Relaxed structures: R-3 CaMgC2O6(10-14) on P42/mnm SnO2(100)

2 cells of CaMgC2O6(10-14) on 5 of SnO2(100), with [1-210] along [010]; the film is strained by +4.8% and −1.0% in the plane and −0.8% along its normal. The learned potential PET-MAD placed the film on the substrate, for up to three pairs of terminations. DFT then relaxed up to 6 Å on each side of the interface, with the rest of the substrate held and the rest of the film rigid, and the same atoms of each slab alone.

The strained slab of R-3 CaMgC2O6(10-14) alone (28 C, 14 Ca, 14 Mg and 84 O atoms), relaxed in r2SCAN+rVV10:
140
Lattice="0 4.7519 0 -16.0241 0 0 0 0 32" pbc="T T F"
O -8.863 1.618 6.829
O -0.853 1.617 6.832
O -12.892 0.402 6.906
O -4.882 0.399 6.908
C -9.873 1.139 7.419
C -1.862 1.137 7.42
O -13.611 2.455 7.427
O -5.6 2.457 7.428
Ca -15.82 3.589 7.543
Ca -7.808 3.591 7.542
O -10.053 4.601 7.458
O -2.04 4.599 7.458
C -13.665 1.163 7.555
C -5.651 1.165 7.555
Mg -11.858 3.576 7.638
Mg -3.846 3.576 7.638
O -10.721 1.901 8.051
O -2.707 1.902 8.052
O -14.568 0.664 8.353
O -6.554 0.665 8.352
O -12.104 4.038 9.59
O -4.092 4.038 9.589
O -8.067 2.807 9.697
O -0.057 2.806 9.699
O -8.769 0.088 10.252
O -0.757 0.089 10.252
Mg -14.947 1.17 10.303
Ca -10.935 1.217 10.31
Mg -6.935 1.17 10.302
Ca -2.923 1.217 10.31
C -13.045 3.526 10.31
C -5.032 3.526 10.31
O -13.136 2.25 10.408
O -5.124 2.249 10.408
C -8.84 3.566 10.394
C -0.827 3.567 10.395
O -13.851 4.284 10.958
O -5.839 4.284 10.958
O -9.712 3.045 11.183
O -1.698 3.044 11.183
O -15.273 1.677 12.286
O -7.261 1.677 12.286
O -11.269 0.402 12.498
O -3.257 0.402 12.498
C -8.153 1.158 13.068
C -0.141 1.158 13.068
C -11.986 1.159 13.243
C -3.974 1.159 13.243
O -11.841 2.434 13.163
O -3.829 2.434 13.163
Ca -14.073 3.536 13.158
Mg -10.066 3.535 13.16
Ca -6.061 3.536 13.158
Mg -2.054 3.535 13.16
O -8.293 4.637 13.158
O -0.281 4.637 13.158
O -8.866 1.916 13.818
O -0.854 1.916 13.818
O -12.866 0.639 14.037
O -4.854 0.639 14.037
O -10.42 4.053 15.126
O -2.408 4.053 15.126
O -14.429 2.778 15.338
O -6.417 2.778 15.338
C -11.312 3.534 15.909
C -3.3 3.534 15.909
O -15.001 0.058 16.003
O -6.989 0.058 16.003
Mg -13.226 1.159 16
Ca -9.221 1.16 15.998
Mg -5.214 1.159 16
Ca -1.209 1.16 15.998
O -11.453 2.261 15.998
O -3.441 2.261 15.998
C -15.146 3.535 16.083
C -7.133 3.535 16.083
O -12.026 4.292 16.658
O -4.014 4.292 16.658
O -8.014 3.015 16.877
O -0.002 3.015 16.877
O -13.58 1.677 17.966
O -5.568 1.677 17.966
O -9.576 0.402 18.178
O -1.564 0.402 18.178
C -14.472 1.158 18.749
C -6.46 1.158 18.749
O -10.148 2.434 18.843
O -2.136 2.434 18.843
Ca -12.38 3.536 18.838
Mg -8.374 3.535 18.841
Ca -4.368 3.536 18.838
Mg -0.362 3.535 18.841
O -14.613 4.637 18.838
O -6.601 4.637 18.838
C -10.293 1.159 18.923
C -2.281 1.159 18.923
O -15.186 1.916 19.498
O -7.174 1.916 19.498
O -11.173 0.639 19.718
O -3.161 0.639 19.718
O -8.721 4.026 20.818
O -0.709 4.026 20.818
O -12.593 2.79 21.048
O -4.581 2.79 21.048
O -13.303 0.069 21.605
O -5.291 0.069 21.605
C -9.592 3.505 21.605
C -1.58 3.505 21.605
Ca -15.503 1.104 21.696
Ca -7.491 1.104 21.696
Mg -11.494 1.15 21.699
Mg -3.482 1.15 21.699
C -13.393 3.546 21.701
C -5.381 3.546 21.701
O -9.659 2.232 21.753
O -1.647 2.232 21.753
O -10.368 4.263 22.297
O -2.356 4.263 22.297
O -14.333 3.034 22.42
O -6.321 3.034 22.42
O -11.863 1.644 23.658
O -3.851 1.644 23.658
O -15.713 0.426 23.958
O -7.701 0.426 23.958
Mg -14.588 3.489 24.368
Mg -6.576 3.489 24.368
C -12.773 1.151 24.453
C -4.761 1.151 24.453
Ca -10.627 3.491 24.463
Ca -2.615 3.491 24.463
C -8.549 1.179 24.602
C -0.537 1.179 24.602
O -8.382 2.469 24.566
O -0.369 2.469 24.566
O -12.833 4.612 24.585
O -4.821 4.612 24.585
O -13.542 1.918 25.096
O -5.53 1.918 25.096
O -9.55 0.687 25.196
O -1.537 0.687 25.196
